Relaxed structures: Pm-3m YZn(110) on Fm-3m Ca(111)

4 cells of YZn(110) on 5 of Ca(111), with [001] along [1-21]; the film is strained by −2.3% and −4.3% in the plane and +2.5% along its normal. The learned potential PET-MAD placed the film on the substrate, for up to three pairs of terminations. DFT then relaxed up to 6 Å on each side of the interface, with the rest of the substrate held and the rest of the film rigid, and the same atoms of each slab alone.

The interface (20 Ca, 20 Y and 20 Zn atoms), relaxed in r2SCAN+rVV10:
60
Lattice="0 6.8034 0 -9.8199 -3.4017 0 0 0 35.84" pbc="T T F"
Ca -7.857 0.012 6.555
Ca -3.929 0.012 6.555
Ca -0.001 0.012 6.555
Ca -5.893 3.413 6.555
Ca -1.965 3.413 6.555
Ca -7.854 -2.265 9.697
Ca -9.818 1.136 9.697
Ca -5.89 1.136 9.697
Ca -1.962 1.136 9.697
Ca -3.926 4.538 9.697
Ca -9.802 -1.141 12.853
Ca -5.882 -1.143 12.861
Ca -3.914 2.267 12.889
Ca -1.952 5.67 12.896
Ca -7.841 2.265 12.956
Ca -7.849 -0.01 16.088
Ca -4.055 0.008 16.081
Ca -1.807 3.397 16.061
Ca -0.091 0.008 16.201
Ca -5.728 3.413 16.205
Zn -0.389 2.091 18.622
Zn -5.321 -1.349 18.679
Zn -5.289 1.509 18.658
Zn -0.415 4.884 18.653
Y -2.608 0.109 19.138
Y -7.79 3.506 19.071
Y -3.093 3.498 19.157
Y -7.752 0.111 19.338
Y -5.262 0.085 21.524
Y -0.442 3.483 21.515
Y -0.367 0.082 21.561
Y -5.351 3.487 21.551
Zn -7.766 -1.625 21.725
Zn -7.766 1.808 21.733
Zn -2.858 1.792 21.683
Zn -2.85 5.191 21.684
Zn -5.312 -1.608 24.165
Y -7.767 0.093 24.165
Y -2.857 0.093 24.165
Zn -5.312 1.794 24.165
Zn -0.402 1.794 24.165
Y -7.767 3.495 24.165
Y -2.857 3.495 24.165
Zn -0.402 5.196 24.165
Y -5.308 0.089 26.693
Y -0.398 0.089 26.693
Y -5.308 3.491 26.693
Y -0.398 3.491 26.693
Zn -7.76 -1.609 26.818
Zn -7.76 1.793 26.818
Zn -2.85 1.793 26.818
Zn -2.85 5.195 26.818
Zn -5.31 -1.611 29.18
Zn -5.31 1.79 29.18
Zn -0.4 1.79 29.18
Zn -0.4 5.192 29.18
Y -7.762 0.09 29.332
Y -2.852 0.09 29.332
Y -7.762 3.492 29.332
Y -2.852 3.492 29.332

The strained slab of Pm-3m YZn(110) alone (20 Y and 20 Zn atoms), relaxed in r2SCAN+rVV10:
40
Lattice="0 6.8034 0 -9.8199 -3.4017 0 0 0 24" pbc="T T F"
Y -7.751 0.081 6.835
Y -2.841 0.081 6.835
Y -7.751 3.483 6.835
Y -2.841 3.483 6.835
Zn -5.299 -1.62 6.984
Zn -5.299 1.781 6.984
Zn -0.389 1.781 6.984
Zn -0.389 5.183 6.984
Zn -7.749 -1.619 9.351
Zn -7.749 1.783 9.351
Zn -2.839 1.783 9.351
Zn -2.839 5.185 9.351
Y -5.297 0.08 9.472
Y -0.387 0.08 9.472
Y -5.297 3.481 9.472
Y -0.387 3.481 9.472
Zn -5.3 -1.617 11.999
Y -7.755 0.084 11.999
Y -2.845 0.084 11.999
Zn -5.3 1.785 11.999
Zn -0.39 1.785 11.999
Y -7.755 3.486 11.999
Y -2.845 3.486 11.999
Zn -0.39 5.187 11.999
Y -5.297 0.08 14.526
Y -0.387 0.08 14.526
Y -5.297 3.482 14.526
Y -0.387 3.482 14.526
Zn -7.748 -1.618 14.651
Zn -7.748 1.784 14.651
Zn -2.838 1.784 14.651
Zn -2.838 5.186 14.651
Zn -5.299 -1.621 17.014
Zn -5.299 1.781 17.014
Zn -0.389 1.781 17.014
Zn -0.389 5.183 17.014
Y -7.751 0.081 17.165
Y -2.841 0.081 17.165
Y -7.751 3.482 17.165
Y -2.841 3.482 17.165
